Relaxed structures from a DFT study of the reaction B (adatom) + Si (top layer) → B (top layer) + Si (adatom) (an adatom's exchange into the top layer) on clean Si0.75Ge0.25(001)-2×1, strained to the lattice of Si (−1.0%)

They can include metastable forms and reference structures, such as a clean host or a free molecule. Learned potentials proposed many of the starting structures, and made any amorphous part.

A slab (BGe27H32Si85, net moment 1 μB), relaxed in r2SCAN+rVV10 with the first 64 atoms held:
145
Lattice="15.3748 0 0 0 15.3748 0 0 0 22.5" pbc="T T F"
H 1.922 0.796 6.033
H 5.766 0.796 6.033
H 9.609 0.796 6.033
H 13.453 0.758 6
H 1.922 3.047 6.033
H 5.766 3.047 6.033
H 9.609 3.047 6.033
H 13.453 3.085 6
H 1.922 4.64 6.033
H 5.766 4.64 6.033
H 9.609 4.602 6
H 13.453 4.602 6
H 1.922 6.891 6.033
H 5.766 6.891 6.033
H 9.609 6.929 6
H 13.453 6.929 6
H 1.922 8.446 6
H 5.766 8.483 6.033
H 9.609 8.483 6.033
H 13.453 8.483 6.033
H 5.766 10.735 6.033
H 9.609 10.735 6.033
H 13.453 10.735 6.033
H 1.922 10.773 6
H 1.922 12.327 6.033
H 5.766 12.327 6.033
H 9.609 12.327 6.033
H 13.453 12.327 6.033
H 1.922 14.579 6.033
H 5.766 14.579 6.033
H 9.609 14.579 6.033
H 13.453 14.579 6.033
Si 1.922 1.922 7.009
Si 5.766 1.922 7.009
Si 9.609 1.922 7.009
Ge 13.453 1.922 7.009
Si 1.922 5.766 7.009
Si 5.766 5.766 7.009
Ge 9.609 5.766 7.009
Ge 13.453 5.766 7.009
Ge 1.922 9.609 7.009
Si 5.766 9.609 7.009
Si 9.609 9.609 7.009
Si 13.453 9.609 7.009
Si 1.922 13.453 7.009
Si 5.766 13.453 7.009
Si 9.609 13.453 7.009
Si 13.453 13.453 7.009
Si 0 1.922 8.391
Ge 3.844 1.922 8.391
Si 7.687 1.922 8.391
Si 11.531 1.922 8.391
Ge 0 5.766 8.391
Si 3.844 5.766 8.391
Si 7.687 5.766 8.391
Si 11.531 5.766 8.391
Si 0 9.609 8.391
Si 3.844 9.609 8.391
Si 7.687 9.609 8.391
Si 11.531 9.609 8.391
Ge 0 13.453 8.391
Ge 3.844 13.453 8.391
Si 7.687 13.453 8.391
Si 11.531 13.453 8.391
Si 11.591 3.842 9.732
Si 7.626 3.855 9.723
Si 7.712 11.536 9.749
Si 11.569 11.535 9.747
Si 7.62 15.366 9.745
Ge 11.539 0.001 9.796
Si 15.329 0.019 9.769
Si 15.37 3.824 9.762
Si 3.881 3.87 9.764
Si 3.866 7.69 9.757
Ge 7.648 7.678 9.815
Ge 11.524 7.686 9.792
Si 15.353 7.712 9.773
Si 0.003 11.508 9.77
Si 3.884 11.506 9.757
Ge 3.853 15.37 9.847
Si 1.94 3.841 11.045
Ge 9.601 3.869 11.019
Si 1.918 7.697 11.046
Si 1.953 11.517 11.043
Si 9.651 11.55 11.066
Si 1.853 15.369 11.104
Si 9.525 15.368 11.061
Si 13.483 3.83 11.172
Si 5.767 3.861 11.187
Si 5.714 7.673 11.24
Si 9.601 7.666 11.171
Ge 5.805 11.536 11.214
Ge 13.474 11.539 11.249
Si 13.47 15.372 11.231
Ge 13.46 7.712 11.277
Si 5.785 15.355 11.254
Si 9.472 1.92 12.336
Si 1.895 1.934 12.398
Si 1.919 5.767 12.37
Si 1.933 9.612 12.393
Si 9.649 9.636 12.42
Si 1.936 13.423 12.399
Si 9.656 13.48 12.413
Si 9.619 5.73 12.49
Ge 5.727 1.941 12.639
Si 13.463 1.937 12.562
Ge 13.478 5.701 12.705
Ge 5.769 5.752 12.689
Ge 5.775 9.581 12.703
Si 13.458 9.632 12.729
Si 5.774 13.459 12.658
Si 13.508 13.494 12.674
Si 11.366 1.949 13.612
Si 3.693 2.078 13.924
Si 3.702 5.65 13.932
Si 0.156 5.877 13.947
Si 0.119 9.517 13.935
Si 3.763 13.318 13.915
Si 0.126 13.545 13.945
Si 7.801 13.471 13.897
Ge 0.043 1.832 13.98
Ge 7.745 2.072 14.022
Si 11.448 5.613 14.022
Si 7.844 9.517 13.966
Si 3.718 9.705 13.961
Si 11.438 9.717 13.969
Ge 11.484 13.425 14.007
Ge 7.835 5.687 14.06
Si 1.025 3.862 14.717
Si 2.831 7.681 14.673
Si 10.569 7.673 14.748
Si 0.997 11.531 14.699
Si 8.753 11.515 14.703
Ge 2.874 15.371 14.724
Si 8.446 0.039 15.019
Si 10.827 0.135 15.129
Si 10.738 3.676 15.226
Si 8.364 7.684 15.338
Si 3.245 3.858 15.426
Si 0.616 7.701 15.401
Ge 3.286 11.531 15.543
Si 10.956 11.525 15.462
Si 0.582 15.334 15.454
B 11.326 1.918 15.708
Ge 8.228 3.829 15.699

A slab (BGe27H32Si85, net moment 1 μB), relaxed in r2SCAN+rVV10 with the first 64 atoms held:
145
Lattice="15.3748 0 0 0 15.3748 0 0 0 22.5" pbc="T T F"
H 1.922 0.796 6.033
H 5.766 0.796 6.033
H 9.609 0.796 6.033
H 13.453 0.758 6
H 1.922 3.047 6.033
H 5.766 3.047 6.033
H 9.609 3.047 6.033
H 13.453 3.085 6
H 1.922 4.64 6.033
H 5.766 4.64 6.033
H 9.609 4.602 6
H 13.453 4.602 6
H 1.922 6.891 6.033
H 5.766 6.891 6.033
H 9.609 6.929 6
H 13.453 6.929 6
H 1.922 8.446 6
H 5.766 8.483 6.033
H 9.609 8.483 6.033
H 13.453 8.483 6.033
H 5.766 10.735 6.033
H 9.609 10.735 6.033
H 13.453 10.735 6.033
H 1.922 10.773 6
H 1.922 12.327 6.033
H 5.766 12.327 6.033
H 9.609 12.327 6.033
H 13.453 12.327 6.033
H 1.922 14.579 6.033
H 5.766 14.579 6.033
H 9.609 14.579 6.033
H 13.453 14.579 6.033
Si 1.922 1.922 7.009
Si 5.766 1.922 7.009
Si 9.609 1.922 7.009
Ge 13.453 1.922 7.009
Si 1.922 5.766 7.009
Si 5.766 5.766 7.009
Ge 9.609 5.766 7.009
Ge 13.453 5.766 7.009
Ge 1.922 9.609 7.009
Si 5.766 9.609 7.009
Si 9.609 9.609 7.009
Si 13.453 9.609 7.009
Si 1.922 13.453 7.009
Si 5.766 13.453 7.009
Si 9.609 13.453 7.009
Si 13.453 13.453 7.009
Si 0 1.922 8.391
Ge 3.844 1.922 8.391
Si 7.687 1.922 8.391
Si 11.531 1.922 8.391
Ge 0 5.766 8.391
Si 3.844 5.766 8.391
Si 7.687 5.766 8.391
Si 11.531 5.766 8.391
Si 0 9.609 8.391
Si 3.844 9.609 8.391
Si 7.687 9.609 8.391
Si 11.531 9.609 8.391
Ge 0 13.453 8.391
Ge 3.844 13.453 8.391
Si 7.687 13.453 8.391
Si 11.531 13.453 8.391
Si 7.607 3.852 9.747
Si 3.882 7.682 9.733
Si 7.669 11.529 9.74
Si 11.549 11.539 9.728
Si 15.351 0.027 9.775
Si 15.322 3.815 9.773
Si 3.848 3.869 9.779
Si 11.543 3.85 9.752
Si 0.028 7.712 9.761
Ge 7.677 7.683 9.794
Ge 11.582 7.68 9.775
Si 3.835 11.516 9.752
Si 15.355 11.509 9.76
Ge 3.907 15.369 9.847
Si 7.671 15.372 9.769
Ge 11.559 15.368 9.815
Si 1.965 7.694 11.046
Si 9.618 11.542 11.018
Si 1.903 0.011 11.079
Si 1.888 3.837 11.054
Ge 9.561 3.871 11.09
Si 9.652 7.678 11.115
Si 1.907 11.532 11.056
Si 9.571 15.355 11.129
Si 13.421 3.804 11.198
Si 5.735 3.857 11.211
Si 5.733 7.659 11.184
Ge 13.445 11.543 11.219
Ge 5.741 11.569 11.196
Si 13.499 0.011 11.253
Ge 13.533 7.709 11.253
Si 5.842 15.348 11.275
Si 9.726 9.637 12.338
Si 1.903 1.924 12.401
Si 9.574 1.915 12.44
Si 1.908 5.766 12.374
Si 1.942 9.612 12.393
Si 9.58 13.4 12.432
Si 1.918 13.461 12.389
Si 9.57 5.809 12.503
Si 13.4 1.925 12.642
Ge 5.721 9.574 12.598
Si 13.498 13.482 12.648
Ge 5.729 1.934 12.665
Ge 13.491 5.712 12.672
Ge 5.741 5.777 12.685
Si 13.51 9.631 12.681
Si 5.778 13.452 12.704
Si 7.846 9.615 13.666
Si 3.689 1.825 13.947
Si 11.404 1.847 13.929
Si 3.688 5.872 13.935
Si 11.5 9.628 13.898
Si 0.137 9.731 13.937
Si 0.109 13.334 13.928
Ge 11.457 13.523 13.93
Si 3.737 13.595 13.909
Ge 0.04 2.025 13.968
Ge 7.76 2.043 14.05
Si 0.148 5.648 13.96
Si 11.457 5.782 13.952
Si 3.731 9.457 13.953
Si 7.774 13.299 14.013
Ge 7.77 5.803 14.113
Si 2.822 3.85 14.679
Si 1.001 7.694 14.674
Ge 2.88 11.532 14.733
Si 0.975 15.349 14.7
Si 8.699 15.346 14.724
Si 10.516 3.833 14.761
Si 10.825 7.728 15.071
Si 10.906 11.528 15.111
Si 8.459 7.878 15.213
Si 8.532 11.372 15.217
Si 10.919 0.022 15.37
Si 3.212 7.667 15.414
Si 0.58 11.536 15.429
Ge 3.263 0.002 15.538
Si 0.622 3.868 15.462
Ge 8.271 3.882 15.701
B 7.85 9.643 15.735

A slab (BGe27H32Si85, net moment 1 μB), relaxed in r2SCAN+rVV10 with the first 64 atoms held:
145
Lattice="15.3748 0 0 0 15.3748 0 0 0 22.5" pbc="T T F"
H 1.922 0.796 6.033
H 5.766 0.796 6.033
H 9.609 0.796 6.033
H 13.453 0.758 6
H 1.922 3.047 6.033
H 5.766 3.047 6.033
H 9.609 3.047 6.033
H 13.453 3.085 6
H 1.922 4.64 6.033
H 5.766 4.64 6.033
H 9.609 4.602 6
H 13.453 4.602 6
H 1.922 6.891 6.033
H 5.766 6.891 6.033
H 9.609 6.929 6
H 13.453 6.929 6
H 1.922 8.446 6
H 5.766 8.483 6.033
H 9.609 8.483 6.033
H 13.453 8.483 6.033
H 5.766 10.735 6.033
H 9.609 10.735 6.033
H 13.453 10.735 6.033
H 1.922 10.773 6
H 1.922 12.327 6.033
H 5.766 12.327 6.033
H 9.609 12.327 6.033
H 13.453 12.327 6.033
H 1.922 14.579 6.033
H 5.766 14.579 6.033
H 9.609 14.579 6.033
H 13.453 14.579 6.033
Si 1.922 1.922 7.009
Si 5.766 1.922 7.009
Si 9.609 1.922 7.009
Ge 13.453 1.922 7.009
Si 1.922 5.766 7.009
Si 5.766 5.766 7.009
Ge 9.609 5.766 7.009
Ge 13.453 5.766 7.009
Ge 1.922 9.609 7.009
Si 5.766 9.609 7.009
Si 9.609 9.609 7.009
Si 13.453 9.609 7.009
Si 1.922 13.453 7.009
Si 5.766 13.453 7.009
Si 9.609 13.453 7.009
Si 13.453 13.453 7.009
Si 0 1.922 8.391
Ge 3.844 1.922 8.391
Si 7.687 1.922 8.391
Si 11.531 1.922 8.391
Ge 0 5.766 8.391
Si 3.844 5.766 8.391
Si 7.687 5.766 8.391
Si 11.531 5.766 8.391
Si 0 9.609 8.391
Si 3.844 9.609 8.391
Si 7.687 9.609 8.391
Si 11.531 9.609 8.391
Ge 0 13.453 8.391
Ge 3.844 13.453 8.391
Si 7.687 13.453 8.391
Si 11.531 13.453 8.391
Si 7.608 3.843 9.748
Si 3.83 11.501 9.749
Si 7.671 11.531 9.741
Si 11.546 11.523 9.729
Ge 3.894 0.005 9.827
Si 7.676 0.002 9.756
Ge 11.591 0.007 9.785
Si 15.362 0.027 9.77
Si 11.545 3.838 9.751
Si 15.326 3.819 9.771
Si 3.852 3.864 9.781
Si 0.016 7.714 9.765
Si 3.895 7.692 9.755
Ge 7.672 7.686 9.804
Ge 11.55 7.694 9.805
Si 15.352 11.504 9.761
Si 1.959 7.694 11.045
Si 9.618 11.522 11.025
Si 1.908 0.01 11.08
Si 9.611 0.013 11.067
Si 1.891 3.838 11.054
Ge 9.562 3.821 11.088
Si 1.904 11.528 11.055
Si 13.512 0.013 11.238
Si 5.739 3.833 11.217
Si 13.426 3.823 11.193
Si 5.756 7.686 11.234
Si 9.611 7.706 11.174
Ge 5.736 11.529 11.188
Ge 13.441 11.522 11.222
Si 5.82 15.373 11.227
Ge 13.519 7.713 11.269
Si 9.678 13.448 12.318
Si 1.907 1.925 12.4
Si 1.908 5.767 12.376
Si 1.917 9.609 12.394
Si 1.935 13.458 12.387
Si 9.539 1.87 12.472
Si 9.608 5.76 12.467
Si 9.616 9.671 12.462
Si 13.43 1.934 12.609
Si 5.729 13.463 12.587
Si 13.536 13.476 12.617
Ge 5.747 1.91 12.693
Ge 13.466 5.718 12.696
Ge 5.734 5.759 12.672
Ge 5.759 9.596 12.708
Si 13.462 9.627 12.719
Si 7.807 13.442 13.657
Si 3.691 1.82 13.944
Si 11.44 1.91 13.882
Si 3.688 5.869 13.94
Si 0.114 9.733 13.947
Si 0.126 13.336 13.92
Ge 11.514 13.483 13.891
Si 3.757 13.593 13.906
Ge 0.046 2.032 13.967
Si 0.143 5.654 13.957
Si 11.427 5.851 13.98
Si 3.701 9.456 13.953
Si 11.437 9.548 13.953
Si 7.792 9.756 14.024
Ge 7.773 1.899 14.12
Ge 7.778 5.661 14.058
Si 2.824 3.845 14.679
Si 0.991 7.699 14.68
Ge 2.876 11.54 14.733
Si 0.982 15.354 14.695
Si 10.533 3.861 14.757
Si 8.723 7.729 14.751
Si 10.843 0.019 15.141
Si 10.884 11.524 15.071
Si 8.519 11.695 15.204
Si 8.459 15.19 15.216
Si 3.202 7.666 15.42
Si 10.948 7.709 15.369
Si 0.577 11.545 15.43
Ge 3.27 -0.001 15.536
Si 0.624 3.874 15.46
Ge 8.289 3.808 15.706
B 7.859 13.433 15.725

A slab (BGe27H32Si85, net moment 1 μB), relaxed in r2SCAN+rVV10 with the first 64 atoms held:
145
Lattice="15.3748 0 0 0 15.3748 0 0 0 22.5" pbc="T T F"
H 1.922 0.796 6.033
H 5.766 0.796 6.033
H 9.609 0.796 6.033
H 13.453 0.758 6
H 1.922 3.047 6.033
H 5.766 3.047 6.033
H 9.609 3.047 6.033
H 13.453 3.085 6
H 1.922 4.64 6.033
H 5.766 4.64 6.033
H 9.609 4.602 6
H 13.453 4.602 6
H 1.922 6.891 6.033
H 5.766 6.891 6.033
H 9.609 6.929 6
H 13.453 6.929 6
H 1.922 8.446 6
H 5.766 8.483 6.033
H 9.609 8.483 6.033
H 13.453 8.483 6.033
H 5.766 10.735 6.033
H 9.609 10.735 6.033
H 13.453 10.735 6.033
H 1.922 10.773 6
H 1.922 12.327 6.033
H 5.766 12.327 6.033
H 9.609 12.327 6.033
H 13.453 12.327 6.033
H 1.922 14.579 6.033
H 5.766 14.579 6.033
H 9.609 14.579 6.033
H 13.453 14.579 6.033
Si 1.922 1.922 7.009
Si 5.766 1.922 7.009
Si 9.609 1.922 7.009
Ge 13.453 1.922 7.009
Si 1.922 5.766 7.009
Si 5.766 5.766 7.009
Ge 9.609 5.766 7.009
Ge 13.453 5.766 7.009
Ge 1.922 9.609 7.009
Si 5.766 9.609 7.009
Si 9.609 9.609 7.009
Si 13.453 9.609 7.009
Si 1.922 13.453 7.009
Si 5.766 13.453 7.009
Si 9.609 13.453 7.009
Si 13.453 13.453 7.009
Si 0 1.922 8.391
Ge 3.844 1.922 8.391
Si 7.687 1.922 8.391
Si 11.531 1.922 8.391
Ge 0 5.766 8.391
Si 3.844 5.766 8.391
Si 7.687 5.766 8.391
Si 11.531 5.766 8.391
Si 0 9.609 8.391
Si 3.844 9.609 8.391
Si 7.687 9.609 8.391
Si 11.531 9.609 8.391
Ge 0 13.453 8.391
Ge 3.844 13.453 8.391
Si 7.687 13.453 8.391
Si 11.531 13.453 8.391
Si 7.624 3.838 9.722
Si 11.593 3.845 9.73
Si 3.846 7.691 9.749
Si 11.568 11.527 9.748
Si 7.659 0.009 9.782
Ge 11.547 0.002 9.805
Si 15.323 0.028 9.789
Si 15.371 3.811 9.762
Si 3.88 3.865 9.764
Ge 7.604 7.696 9.776
Ge 11.517 7.686 9.782
Si 15.359 7.72 9.755
Si 0.003 11.503 9.771
Si 3.885 11.509 9.757
Si 7.714 11.523 9.751
Ge 3.874 15.371 9.855
Si 1.941 3.836 11.046
Ge 9.601 3.821 11.011
Si 1.907 7.697 11.049
Si 1.954 11.522 11.043
Si 9.577 0.024 11.128
Si 9.546 7.702 11.097
Si 9.652 11.507 11.071
Si 1.864 15.37 11.103
Si 5.767 3.834 11.187
Si 13.482 3.794 11.172
Si 5.693 7.682 11.219
Ge 13.475 7.735 11.237
Ge 5.806 11.562 11.215
Si 13.454 0.018 11.271
Ge 13.473 11.529 11.251
Si 5.806 15.367 11.279
Si 9.475 5.761 12.337
Si 1.925 1.931 12.401
Si 1.893 5.764 12.368
Si 1.93 9.615 12.391
Si 9.683 9.59 12.449
Si 1.938 13.426 12.403
Si 9.622 13.438 12.392
Si 9.602 1.952 12.47
Ge 13.517 5.714 12.602
Ge 5.713 5.752 12.641
Ge 5.788 1.944 12.691
Si 13.429 1.95 12.662
Ge 5.744 9.59 12.672
Si 13.457 9.618 12.741
Si 5.805 13.469 12.691
Si 13.506 13.481 12.664
Si 11.36 5.748 13.62
Si 3.722 2.08 13.935
Si 3.677 5.651 13.925
Si 0.122 9.519 13.934
Si 7.81 9.564 13.921
Si 3.771 13.326 13.913
Si 0.121 13.547 13.947
Si 7.832 13.527 13.944
Ge 0.073 1.827 13.976
Si 11.448 2.086 13.986
Ge 7.746 5.613 14.018
Si 0.13 5.873 13.951
Si 11.453 9.636 14.03
Si 3.71 9.714 13.964
Ge 11.473 13.369 13.955
Ge 7.841 2.002 14.064
Ge 2.883 0.001 14.729
Si 10.537 0.049 14.742
Si 1.025 3.865 14.718
Si 2.824 7.686 14.668
Si 0.997 11.536 14.699
Si 8.747 11.527 14.7
Si 8.461 7.631 15.037
Si 10.843 7.57 15.12
Si 10.739 4.016 15.228
Si 8.329 15.367 15.342
Si 3.246 3.865 15.428
Si 0.61 7.701 15.396
Si 10.951 11.498 15.449
Ge 3.285 11.543 15.544
Si 0.59 15.333 15.458
Ge 8.231 3.856 15.705
B 11.336 5.779 15.704

A slab (BGe27H32Si85, net moment 1 μB), relaxed in r2SCAN+rVV10 with the first 64 atoms held:
145
Lattice="15.3748 0 0 0 15.3748 0 0 0 22.5" pbc="T T F"
H 1.922 0.796 6.033
H 5.766 0.796 6.033
H 9.609 0.796 6.033
H 13.453 0.758 6
H 1.922 3.047 6.033
H 5.766 3.047 6.033
H 9.609 3.047 6.033
H 13.453 3.085 6
H 1.922 4.64 6.033
H 5.766 4.64 6.033
H 9.609 4.602 6
H 13.453 4.602 6
H 1.922 6.891 6.033
H 5.766 6.891 6.033
H 9.609 6.929 6
H 13.453 6.929 6
H 1.922 8.446 6
H 5.766 8.483 6.033
H 9.609 8.483 6.033
H 13.453 8.483 6.033
H 5.766 10.735 6.033
H 9.609 10.735 6.033
H 13.453 10.735 6.033
H 1.922 10.773 6
H 1.922 12.327 6.033
H 5.766 12.327 6.033
H 9.609 12.327 6.033
H 13.453 12.327 6.033
H 1.922 14.579 6.033
H 5.766 14.579 6.033
H 9.609 14.579 6.033
H 13.453 14.579 6.033
Si 1.922 1.922 7.009
Si 5.766 1.922 7.009
Si 9.609 1.922 7.009
Ge 13.453 1.922 7.009
Si 1.922 5.766 7.009
Si 5.766 5.766 7.009
Ge 9.609 5.766 7.009
Ge 13.453 5.766 7.009
Ge 1.922 9.609 7.009
Si 5.766 9.609 7.009
Si 9.609 9.609 7.009
Si 13.453 9.609 7.009
Si 1.922 13.453 7.009
Si 5.766 13.453 7.009
Si 9.609 13.453 7.009
Si 13.453 13.453 7.009
Si 0 1.922 8.391
Ge 3.844 1.922 8.391
Si 7.687 1.922 8.391
Si 11.531 1.922 8.391
Ge 0 5.766 8.391
Si 3.844 5.766 8.391
Si 7.687 5.766 8.391
Si 11.531 5.766 8.391
Si 0 9.609 8.391
Si 3.844 9.609 8.391
Si 7.687 9.609 8.391
Si 11.531 9.609 8.391
Ge 0 13.453 8.391
Ge 3.844 13.453 8.391
Si 7.687 13.453 8.391
Si 11.531 13.453 8.391
Si 7.59 3.839 9.724
Si 11.558 3.841 9.735
Si 3.887 7.692 9.748
Si 11.536 11.527 9.745
Si 7.693 0.007 9.775
Ge 11.585 0.003 9.804
Si 15.354 0.029 9.786
Si 15.333 3.81 9.762
Si 3.838 3.866 9.769
Si 0.027 7.719 9.754
Ge 7.639 7.697 9.773
Ge 11.556 7.685 9.785
Si 3.851 11.509 9.765
Si 7.678 11.523 9.758
Si 15.349 11.504 9.772
Ge 3.914 15.372 9.842
Ge 9.557 3.819 11.02
Si 1.958 7.696 11.048
Si 1.914 0.009 11.082
Si 9.617 0.028 11.121
Si 1.888 3.836 11.056
Si 9.587 7.701 11.091
Si 1.911 11.533 11.055
Si 9.617 11.508 11.07
Si 5.722 3.844 11.187
Si 13.44 3.784 11.176
Si 5.741 7.696 11.222
Ge 13.528 7.724 11.237
Ge 13.429 11.529 11.244
Ge 5.759 11.556 11.234
Si 13.499 0.016 11.274
Si 5.85 15.36 11.263
Si 9.477 5.766 12.335
Si 1.922 1.924 12.404
Si 1.895 5.767 12.377
Si 1.934 9.614 12.392
Si 9.639 9.59 12.448
Si 9.608 13.441 12.383
Si 1.931 13.459 12.394
Si 9.636 1.947 12.477
Ge 13.522 5.708 12.605
Ge 5.717 5.762 12.639
Ge 5.758 1.94 12.659
Si 13.41 1.937 12.673
Ge 5.79 9.588 12.709
Si 13.487 9.612 12.726
Si 5.801 13.477 12.694
Si 13.505 13.474 12.664
Si 11.363 5.718 13.614
Si 3.715 1.828 13.943
Si 3.686 5.872 13.926
Si 0.137 9.73 13.949
Si 0.123 13.332 13.936
Si 7.83 13.359 13.938
Si 3.758 13.597 13.91
Si 11.426 1.927 14.001
Ge 0.063 2.025 13.97
Ge 7.792 2.083 14.044
Si 0.134 5.643 13.967
Ge 7.751 5.675 14.01
Si 3.723 9.46 13.951
Si 11.483 9.488 14.003
Si 7.861 9.696 13.97
Ge 11.466 13.56 13.95
Si 8.711 0.015 14.678
Si 2.833 3.847 14.674
Si 0.996 7.688 14.677
Ge 2.886 11.539 14.737
Si 10.527 11.508 14.749
Si 0.991 15.349 14.705
Si 10.764 7.513 15.142
Si 8.384 7.698 15.057
Si 10.826 3.961 15.173
Si 10.917 0.057 15.414
Si 3.207 7.664 15.41
Si 0.587 11.537 15.439
Si 8.306 11.542 15.391
Ge 3.279 0.006 15.534
Si 0.635 3.865 15.466
Ge 8.317 3.916 15.683
B 11.322 5.737 15.707

A slab (BGe27H32Si85, net moment 1 μB), relaxed in r2SCAN+rVV10 with the first 64 atoms held:
145
Lattice="15.3748 0 0 0 15.3748 0 0 0 22.5" pbc="T T F"
H 1.922 0.796 6.033
H 5.766 0.796 6.033
H 9.609 0.796 6.033
H 13.453 0.758 6
H 1.922 3.047 6.033
H 5.766 3.047 6.033
H 9.609 3.047 6.033
H 13.453 3.085 6
H 1.922 4.64 6.033
H 5.766 4.64 6.033
H 9.609 4.602 6
H 13.453 4.602 6
H 1.922 6.891 6.033
H 5.766 6.891 6.033
H 9.609 6.929 6
H 13.453 6.929 6
H 1.922 8.446 6
H 5.766 8.483 6.033
H 9.609 8.483 6.033
H 13.453 8.483 6.033
H 5.766 10.735 6.033
H 9.609 10.735 6.033
H 13.453 10.735 6.033
H 1.922 10.773 6
H 1.922 12.327 6.033
H 5.766 12.327 6.033
H 9.609 12.327 6.033
H 13.453 12.327 6.033
H 1.922 14.579 6.033
H 5.766 14.579 6.033
H 9.609 14.579 6.033
H 13.453 14.579 6.033
Si 1.922 1.922 7.009
Si 5.766 1.922 7.009
Si 9.609 1.922 7.009
Ge 13.453 1.922 7.009
Si 1.922 5.766 7.009
Si 5.766 5.766 7.009
Ge 9.609 5.766 7.009
Ge 13.453 5.766 7.009
Ge 1.922 9.609 7.009
Si 5.766 9.609 7.009
Si 9.609 9.609 7.009
Si 13.453 9.609 7.009
Si 1.922 13.453 7.009
Si 5.766 13.453 7.009
Si 9.609 13.453 7.009
Si 13.453 13.453 7.009
Si 0 1.922 8.391
Ge 3.844 1.922 8.391
Si 7.687 1.922 8.391
Si 11.531 1.922 8.391
Ge 0 5.766 8.391
Si 3.844 5.766 8.391
Si 7.687 5.766 8.391
Si 11.531 5.766 8.391
Si 0 9.609 8.391
Si 3.844 9.609 8.391
Si 7.687 9.609 8.391
Si 11.531 9.609 8.391
Ge 0 13.453 8.391
Ge 3.844 13.453 8.391
Si 7.687 13.453 8.391
Si 11.531 13.453 8.391
Si 7.651 0.012 9.746
Si 11.569 3.841 9.743
Si 3.895 7.689 9.747
Si 7.647 11.521 9.729
Si 11.527 11.53 9.736
Si 15.361 11.497 9.748
Ge 3.894 0 9.836
Ge 11.569 -0.002 9.796
Si 15.365 0.034 9.76
Si 7.631 3.839 9.759
Si 15.322 3.814 9.783
Si 3.852 3.868 9.772
Si 0.014 7.717 9.775
Ge 7.696 7.69 9.814
Ge 11.572 7.69 9.796
Si 3.836 11.507 9.761
Si 1.965 7.694 11.046
Si 9.573 11.511 11.016
Si 1.901 0.011 11.082
Si 9.564 0.024 11.062
Si 1.896 3.84 11.053
Ge 9.61 3.829 11.089
Si 1.901 11.529 11.056
Si 13.516 0.026 11.216
Si 5.739 3.848 11.198
Si 13.421 3.804 11.221
Si 5.757 7.679 11.216
Si 9.657 7.714 11.178
Ge 5.742 11.547 11.216
Ge 13.453 11.499 11.19
Si 5.821 15.369 11.25
Ge 13.518 7.719 11.29
Si 9.459 13.445 12.286
Si 1.916 1.928 12.399
Si 1.918 5.768 12.377
Si 1.926 9.61 12.394
Si 1.893 13.459 12.39
Si 9.614 1.878 12.477
Si 9.641 5.766 12.467
Si 9.686 9.678 12.47
Si 13.557 13.467 12.538
Ge 5.745 1.94 12.664
Si 13.415 1.902 12.653
Ge 13.473 5.713 12.707
Ge 5.747 5.763 12.668
Ge 5.753 9.577 12.682
Si 13.46 9.647 12.744
Si 5.729 13.475 12.652
Ge 11.423 13.455 13.561
Si 3.702 1.823 13.943
Si 3.701 5.87 13.94
Si 7.812 9.649 13.936
Si 0.124 9.731 13.946
Si 0.085 13.331 13.938
Si 7.734 13.452 13.888
Si 3.716 13.596 13.899
Si 11.457 1.781 14.009
Ge 0.058 2.027 13.962
Ge 7.794 2.004 14.024
Si 0.154 5.648 13.96
Ge 7.801 5.663 14.044
Si 11.442 5.839 14.001
Si 3.71 9.456 13.957
Si 11.463 9.663 14.046
Si 2.835 3.846 14.679
Si 0.998 7.696 14.681
Si 8.766 7.7 14.734
Ge 2.863 11.535 14.733
Si 0.969 15.344 14.699
Si 10.554 3.819 14.79
Si 8.438 11.574 15.075
Si 8.355 15.338 15.101
Si 10.811 11.688 15.184
Si 10.721 15.193 15.21
Si 3.209 7.664 15.419
Si 10.979 7.732 15.388
Si 0.565 11.536 15.436
Ge 3.258 -0.001 15.534
Si 0.634 3.868 15.462
Ge 8.288 3.823 15.678
B 11.426 13.459 15.719
